Relaxed structures from a DFT study of Ta on Ga's site in GaN (P63mc)

They can include metastable forms and reference structures, such as a clean host or a free molecule. Learned potentials proposed many of the starting structures, and made any amorphous part.

A periodic cell (Ga77N78Ta, charge +1, net moment 1 μB), relaxed in HSE06:
156
Lattice="11.1438 -2.7574 5.1846 -1.592 -8.2721 10.3692 6.3679 -5.5148 -10.3692" pbc="T T T"
N 7.955 -6.432 -8.416
Ga 6.374 -7.362 -7.773
N 6.358 -7.354 -5.823
N 9.52 -7.356 -5.825
N 12.636 -7.367 -5.834
N 4.777 -4.593 -5.823
Ga 6.368 -9.192 -5.185
Ga 4.772 -6.434 -5.183
Ga 7.938 -6.431 -5.18
Ga 11.062 -6.414 -5.165
N 6.37 -9.189 -3.23
N 9.55 -9.19 -3.231
N 12.73 -9.198 -3.235
N 15.923 -9.2 -3.233
N 4.778 -6.43 -3.232
N 7.956 -6.432 -3.228
N 11.136 -6.434 -3.222
N 3.184 -3.678 -3.233
N 6.368 -3.673 -3.226
Ga 4.783 -10.105 -2.595
Ga 7.96 -10.11 -2.592
Ga 11.133 -10.116 -2.59
Ga 14.326 -10.114 -2.592
Ga 6.366 -7.351 -2.592
Ga 9.54 -7.355 -2.584
Ga 12.716 -7.373 -2.58
Ga 15.942 -7.373 -2.578
Ga 4.776 -4.593 -2.594
Ga 7.959 -4.595 -2.591
N 6.4 -12.871 -0.641
N 4.779 -10.106 -0.638
N 7.962 -10.108 -0.638
N 11.142 -10.106 -0.64
N 14.325 -10.106 -0.643
N 9.55 -7.351 -0.634
N 12.736 -7.353 -0.64
N 3.188 -7.344 -0.644
N 6.369 -7.349 -0.638
N 4.777 -4.594 -0.64
N 7.961 -4.595 -0.637
N 11.147 -4.596 -0.636
N 3.187 -1.841 -0.64
Ga 4.859 -11.929 0.02
Ga 7.981 -11.944 0.002
Ga 11.142 -11.943 -0.01
Ga 14.337 -11.944 -0.011
Ga 3.206 -9.16 0.005
Ga 6.377 -9.182 0.001
Ga 9.551 -9.188 0.001
Ga 12.734 -9.193 0
Ga 4.78 -6.428 -0.001
Ga 7.96 -6.432 0.002
Ga 11.142 -6.434 0.001
Ga 14.327 -6.434 0.001
Ga 3.185 -3.678 -0.002
Ga 6.368 -3.682 -0.008
Ga 9.554 -3.683 -0.006
Ga 1.603 -0.922 0.001
N 9.536 -14.7 1.95
N 11.131 -11.938 1.944
N 14.342 -11.939 1.943
N 4.783 -11.948 1.963
N 7.96 -11.945 1.956
N 3.182 -9.198 1.95
N 6.366 -9.19 1.954
N 9.547 -9.186 1.954
N 12.735 -9.192 1.952
N 1.592 -6.438 1.952
N 4.773 -6.439 1.953
N 7.958 -6.431 1.957
N 11.145 -6.438 1.953
N 3.181 -3.677 1.953
N 6.363 -3.687 1.952
N 9.556 -3.686 1.953
Ga 12.736 -12.821 2.542
Ga 6.328 -1.856 2.543
Ga 6.377 -12.869 2.602
Ga 9.547 -12.862 2.592
Ga 4.78 -10.107 2.6
Ga 7.958 -10.106 2.594
Ga 11.138 -10.098 2.588
Ga 14.332 -10.101 2.586
Ga 3.182 -7.354 2.594
Ga 6.367 -7.352 2.593
Ga 12.738 -7.354 2.59
Ga 9.55 -7.35 2.592
Ga 1.591 -4.6 2.591
Ga 4.765 -4.605 2.588
Ga 7.959 -4.596 2.589
Ga 11.155 -4.604 2.587
Ga 3.171 -1.841 2.59
N 14.429 -15.648 4.541
N 9.547 -12.86 4.55
N 12.73 -12.82 4.507
N 1.592 -10.113 4.544
N 7.957 -10.104 4.549
N 11.138 -10.095 4.543
N 3.181 -7.359 4.546
N 12.741 -7.357 4.543
N 6.367 -7.349 4.548
N 9.55 -7.345 4.547
N 1.588 -4.599 4.544
N 4.759 -4.608 4.543
N 7.959 -4.581 4.548
N 11.162 -4.609 4.542
N 6.366 -12.865 4.553
N 4.776 -10.107 4.55
Ta 12.741 -14.764 5.07
Ga 4.776 -11.943 5.19
Ga 7.95 -11.936 5.191
Ga 11.119 -11.913 5.192
Ga 3.183 -9.194 5.189
Ga 6.366 -9.187 5.19
Ga 9.544 -9.182 5.187
Ga 12.737 -9.189 5.183
Ga 1.592 -6.435 5.183
Ga 4.768 -6.446 5.187
Ga 7.957 -6.437 5.187
Ga 11.153 -6.447 5.184
Ga 3.17 -3.679 5.186
Ga 6.337 -3.726 5.192
Ga 9.582 -3.732 5.194
N 12.737 -14.725 7.117
N 11.145 -11.954 7.137
N 7.96 -11.946 7.145
N 3.185 -9.194 7.142
N 6.368 -9.19 7.146
N 9.551 -9.193 7.141
N 1.598 -6.432 7.136
N 4.778 -6.437 7.141
N 7.959 -6.434 7.14
N 11.145 -6.437 7.136
Ga 9.549 -12.865 7.783
Ga 12.737 -12.863 7.779
Ga 1.594 -10.113 7.775
Ga 4.778 -10.108 7.783
Ga 7.959 -10.108 7.784
Ga 11.145 -10.109 7.777
Ga 0.016 -7.355 7.774
Ga 3.185 -7.355 7.774
Ga 6.368 -7.355 7.783
Ga 9.554 -7.354 7.774
N 4.78 -10.108 9.746
N 7.96 -10.108 9.746
N 11.146 -10.113 9.729
N 3.192 -7.353 9.727
N 6.372 -7.354 9.745
N 9.555 -7.353 9.727
Ga 11.146 -11.949 10.369
Ga 3.179 -9.188 10.36
Ga 6.37 -9.191 10.378
Ga 9.561 -9.188 10.36
N 11.147 -11.949 12.323
N 9.567 -9.187 12.319
N 6.368 -9.193 12.38
Ga 8 -10.128 12.913

A periodic cell (Ga77N78Ta, charge +2), relaxed in HSE06:
156
Lattice="11.1438 -2.7574 5.1846 -1.592 -8.2721 10.3692 6.3679 -5.5148 -10.3692" pbc="T T T"
N 7.959 -6.436 -8.418
Ga 6.367 -7.363 -7.768
N 9.548 -7.353 -5.825
N 12.726 -7.358 -5.828
N 6.368 -7.35 -5.822
N 4.779 -4.594 -5.827
Ga 6.376 -9.189 -5.194
Ga 4.776 -6.439 -5.181
Ga 7.96 -6.438 -5.18
Ga 11.13 -6.433 -5.182
N 6.375 -9.186 -3.229
N 9.553 -9.19 -3.231
N 12.736 -9.19 -3.231
N 15.919 -9.194 -3.233
N 4.776 -6.433 -3.232
N 7.961 -6.431 -3.232
N 11.143 -6.433 -3.232
N 3.185 -3.68 -3.232
N 6.368 -3.677 -3.234
Ga 4.776 -10.081 -2.668
Ga 7.969 -10.105 -2.6
Ga 11.143 -10.111 -2.594
Ga 14.315 -10.12 -2.588
Ga 9.551 -7.351 -2.593
Ga 12.72 -7.358 -2.586
Ga 15.865 -7.384 -2.566
Ga 6.371 -7.34 -2.599
Ga 4.778 -4.595 -2.593
Ga 7.96 -4.594 -2.593
N 6.375 -12.871 -0.638
N 4.775 -10.103 -0.638
N 7.961 -10.11 -0.64
N 11.145 -10.111 -0.64
N 14.329 -10.107 -0.638
N 9.552 -7.352 -0.64
N 12.737 -7.353 -0.639
N 3.184 -7.343 -0.642
N 6.369 -7.345 -0.643
N 4.78 -4.596 -0.641
N 7.959 -4.594 -0.64
N 11.145 -4.598 -0.638
N 3.192 -1.843 -0.643
Ta 4.776 -11.949 -0.035
Ga 8.031 -11.926 0.014
Ga 11.155 -11.945 -0.002
Ga 14.324 -11.944 -0.01
Ga 9.568 -9.182 0
Ga 12.735 -9.189 0
Ga 6.424 -9.141 0.014
Ga 4.778 -6.425 0.003
Ga 7.968 -6.425 -0.001
Ga 11.144 -6.435 -0.001
Ga 14.323 -6.434 0.005
Ga 3.191 -3.688 -0.001
Ga 6.369 -3.677 -0.002
Ga 9.552 -3.684 -0.011
Ga 1.608 -0.992 0.014
N 4.775 -11.949 1.907
N 9.548 -14.705 1.953
N 7.962 -11.947 1.952
N 11.143 -11.947 1.953
N 14.321 -11.943 1.955
N 3.181 -9.191 1.952
N 6.37 -9.192 1.952
N 9.55 -9.192 1.952
N 12.733 -9.19 1.953
N 1.59 -6.434 1.955
N 4.776 -6.436 1.953
N 7.96 -6.437 1.952
N 11.143 -6.436 1.954
N 3.183 -3.679 1.951
N 6.366 -3.678 1.953
N 9.55 -3.685 1.955
Ga 6.422 -12.898 2.62
Ga 9.564 -12.872 2.598
Ga 12.729 -12.863 2.585
Ga 7.97 -10.104 2.605
Ga 11.144 -10.107 2.593
Ga 14.324 -10.097 2.586
Ga 4.776 -10.049 2.62
Ga 9.552 -7.354 2.593
Ga 12.735 -7.353 2.59
Ga 3.181 -7.338 2.597
Ga 6.37 -7.34 2.598
Ga 1.592 -4.595 2.592
Ga 4.775 -4.596 2.592
Ga 7.95 -4.603 2.586
Ga 11.143 -4.606 2.585
Ga 3.193 -1.85 2.597
Ga 6.358 -1.845 2.586
N 14.32 -15.628 4.546
N 6.366 -12.865 4.543
N 9.549 -12.868 4.547
N 12.734 -12.866 4.546
N 1.595 -10.113 4.548
N 4.777 -10.114 4.543
N 7.96 -10.11 4.549
N 11.143 -10.108 4.547
N 3.187 -7.355 4.546
N 6.366 -7.357 4.546
N 9.55 -7.353 4.547
N 12.737 -7.349 4.545
N 1.595 -4.595 4.546
N 4.775 -4.597 4.545
N 7.951 -4.601 4.543
N 11.143 -4.595 4.546
Ga 12.663 -14.684 5.199
Ga 4.776 -11.949 5.191
Ga 7.962 -11.944 5.193
Ga 11.128 -11.937 5.189
Ga 14.272 -11.897 5.199
Ga 3.181 -9.19 5.189
Ga 6.373 -9.191 5.193
Ga 9.552 -9.19 5.19
Ga 12.727 -9.181 5.186
Ga 11.142 -6.451 5.187
Ga 1.6 -6.431 5.175
Ga 4.777 -6.434 5.185
Ga 7.955 -6.447 5.187
Ga 3.186 -3.678 5.184
Ga 6.358 -3.682 5.188
Ga 9.534 -3.749 5.199
N 12.733 -14.705 7.136
N 7.959 -11.948 7.141
N 11.144 -11.949 7.141
N 3.186 -9.193 7.138
N 6.368 -9.193 7.142
N 9.552 -9.192 7.145
N 1.601 -6.432 7.14
N 4.779 -6.433 7.138
N 7.961 -6.436 7.14
N 11.143 -6.433 7.14
Ga 0.026 -7.368 7.701
Ga 9.549 -12.868 7.777
Ga 12.727 -12.863 7.787
Ga 1.602 -10.119 7.77
Ga 4.778 -10.113 7.776
Ga 7.96 -10.11 7.78
Ga 11.142 -10.109 7.78
Ga 3.197 -7.357 7.769
Ga 6.368 -7.355 7.774
Ga 9.551 -7.355 7.78
N 4.776 -10.111 9.73
N 7.96 -10.11 9.742
N 11.146 -10.111 9.742
N 3.192 -7.358 9.727
N 6.37 -7.353 9.731
N 9.554 -7.351 9.742
Ga 11.143 -11.957 10.36
Ga 3.191 -9.196 10.371
Ga 6.362 -9.189 10.358
Ga 9.553 -9.191 10.354
N 11.146 -11.958 12.325
N 6.359 -9.188 12.324
N 9.552 -9.191 12.352
Ga 7.934 -10.125 12.885

A periodic cell (Ga77N78Ta, charge +2), relaxed in HSE06:
156
Lattice="11.1438 -2.7574 5.1846 -1.592 -8.2721 10.3692 6.3679 -5.5148 -10.3692" pbc="T T T"
N 7.956 -6.433 -8.417
Ga 6.377 -7.366 -7.773
N 6.364 -7.354 -5.825
N 9.543 -7.358 -5.828
N 12.728 -7.356 -5.824
N 4.774 -4.594 -5.827
Ga 6.37 -9.193 -5.186
Ga 4.776 -6.439 -5.181
Ga 7.946 -6.434 -5.183
Ga 11.071 -6.412 -5.171
N 6.37 -9.19 -3.232
N 9.553 -9.191 -3.232
N 12.735 -9.194 -3.234
N 15.919 -9.194 -3.234
N 4.777 -6.432 -3.233
N 7.959 -6.433 -3.233
N 11.141 -6.433 -3.234
N 3.184 -3.678 -3.235
N 6.368 -3.676 -3.229
Ga 4.786 -10.106 -2.601
Ga 7.96 -10.112 -2.595
Ga 11.131 -10.121 -2.588
Ga 14.327 -10.121 -2.584
Ga 6.368 -7.352 -2.594
Ga 9.536 -7.359 -2.587
Ga 12.681 -7.385 -2.566
Ga 15.974 -7.384 -2.566
Ga 4.776 -4.594 -2.594
Ga 7.958 -4.597 -2.593
N 6.376 -12.873 -0.643
N 4.777 -10.111 -0.641
N 7.961 -10.111 -0.641
N 11.145 -10.108 -0.639
N 14.328 -10.108 -0.639
N 6.368 -7.352 -0.641
N 9.554 -7.353 -0.639
N 12.739 -7.352 -0.644
N 3.185 -7.345 -0.644
N 4.776 -4.594 -0.641
N 7.961 -4.598 -0.638
N 11.147 -4.598 -0.638
N 3.184 -1.84 -0.64
Ga 4.848 -11.926 0.013
Ga 7.972 -11.945 -0.003
Ga 11.14 -11.945 -0.011
Ga 14.336 -11.947 -0.01
Ga 6.384 -9.182 -0.001
Ga 9.551 -9.19 -0.001
Ga 12.736 -9.197 0.003
Ga 3.24 -9.142 0.013
Ga 4.785 -6.425 -0.002
Ga 7.96 -6.436 -0.002
Ga 11.139 -6.434 0.004
Ga 14.328 -6.435 0.005
Ga 3.185 -3.677 -0.003
Ga 6.368 -3.684 -0.012
Ga 9.551 -3.685 -0.01
Ga 1.6 -0.924 0.001
N 9.543 -14.703 1.954
N 4.778 -11.948 1.951
N 7.959 -11.947 1.952
N 11.138 -11.943 1.955
N 14.335 -11.944 1.954
N 3.186 -9.192 1.951
N 6.366 -9.193 1.951
N 9.549 -9.191 1.952
N 12.736 -9.191 1.952
N 1.592 -6.437 1.953
N 4.777 -6.437 1.951
N 7.959 -6.436 1.953
N 11.145 -6.438 1.952
N 3.183 -3.679 1.952
N 6.366 -3.686 1.954
N 9.554 -3.686 1.955
Ga 12.737 -12.838 2.516
Ga 6.343 -1.853 2.515
Ga 6.381 -12.872 2.597
Ga 9.545 -12.863 2.585
Ga 4.786 -10.105 2.604
Ga 7.96 -10.107 2.592
Ga 11.141 -10.097 2.585
Ga 14.331 -10.098 2.585
Ga 6.369 -7.355 2.592
Ga 9.551 -7.354 2.589
Ga 12.738 -7.353 2.59
Ga 3.186 -7.341 2.597
Ga 1.591 -4.597 2.591
Ga 4.767 -4.603 2.585
Ga 7.96 -4.606 2.584
Ga 11.154 -4.605 2.585
Ga 3.174 -1.845 2.585
N 14.335 -15.629 4.546
N 6.366 -12.868 4.546
N 9.55 -12.867 4.545
N 12.735 -12.861 4.546
N 1.593 -10.115 4.542
N 4.776 -10.111 4.548
N 7.96 -10.108 4.546
N 11.144 -10.101 4.542
N 3.182 -7.358 4.545
N 6.366 -7.354 4.546
N 12.74 -7.354 4.543
N 9.553 -7.35 4.544
N 1.591 -4.598 4.544
N 4.767 -4.602 4.542
N 7.96 -4.596 4.545
N 11.153 -4.6 4.541
Ta 12.736 -14.707 5.149
Ga 4.779 -11.944 5.192
Ga 7.945 -11.938 5.188
Ga 11.089 -11.898 5.198
Ga 3.189 -9.191 5.192
Ga 6.368 -9.191 5.189
Ga 9.544 -9.182 5.185
Ga 12.738 -9.183 5.187
Ga 7.958 -6.451 5.186
Ga 1.593 -6.434 5.184
Ga 4.772 -6.448 5.187
Ga 11.151 -6.446 5.183
Ga 9.568 -3.75 5.197
Ga 3.174 -3.683 5.187
Ga 6.35 -3.75 5.198
N 12.736 -14.707 7.091
N 7.96 -11.949 7.14
N 11.142 -11.949 7.136
N 3.184 -9.194 7.141
N 6.368 -9.192 7.144
N 9.55 -9.192 7.139
N 1.595 -6.434 7.137
N 4.777 -6.436 7.139
N 7.959 -6.434 7.139
N 11.143 -6.437 7.135
Ga 9.543 -12.864 7.786
Ga 12.736 -12.807 7.804
Ga 1.594 -10.113 7.776
Ga 4.776 -10.111 7.779
Ga 7.959 -10.11 7.779
Ga 11.141 -10.096 7.781
Ga 0.013 -7.358 7.769
Ga 3.184 -7.355 7.774
Ga 6.368 -7.355 7.779
Ga 9.553 -7.353 7.775
N 4.777 -10.111 9.741
N 7.962 -10.112 9.741
N 11.147 -10.113 9.73
N 3.186 -7.353 9.73
N 6.37 -7.352 9.741
N 9.555 -7.353 9.73
Ga 11.141 -11.948 10.373
Ga 3.178 -9.19 10.357
Ga 6.369 -9.192 10.353
Ga 9.56 -9.189 10.358
N 11.146 -11.951 12.322
N 9.561 -9.19 12.324
N 6.368 -9.192 12.351
Ga 7.986 -10.126 12.885
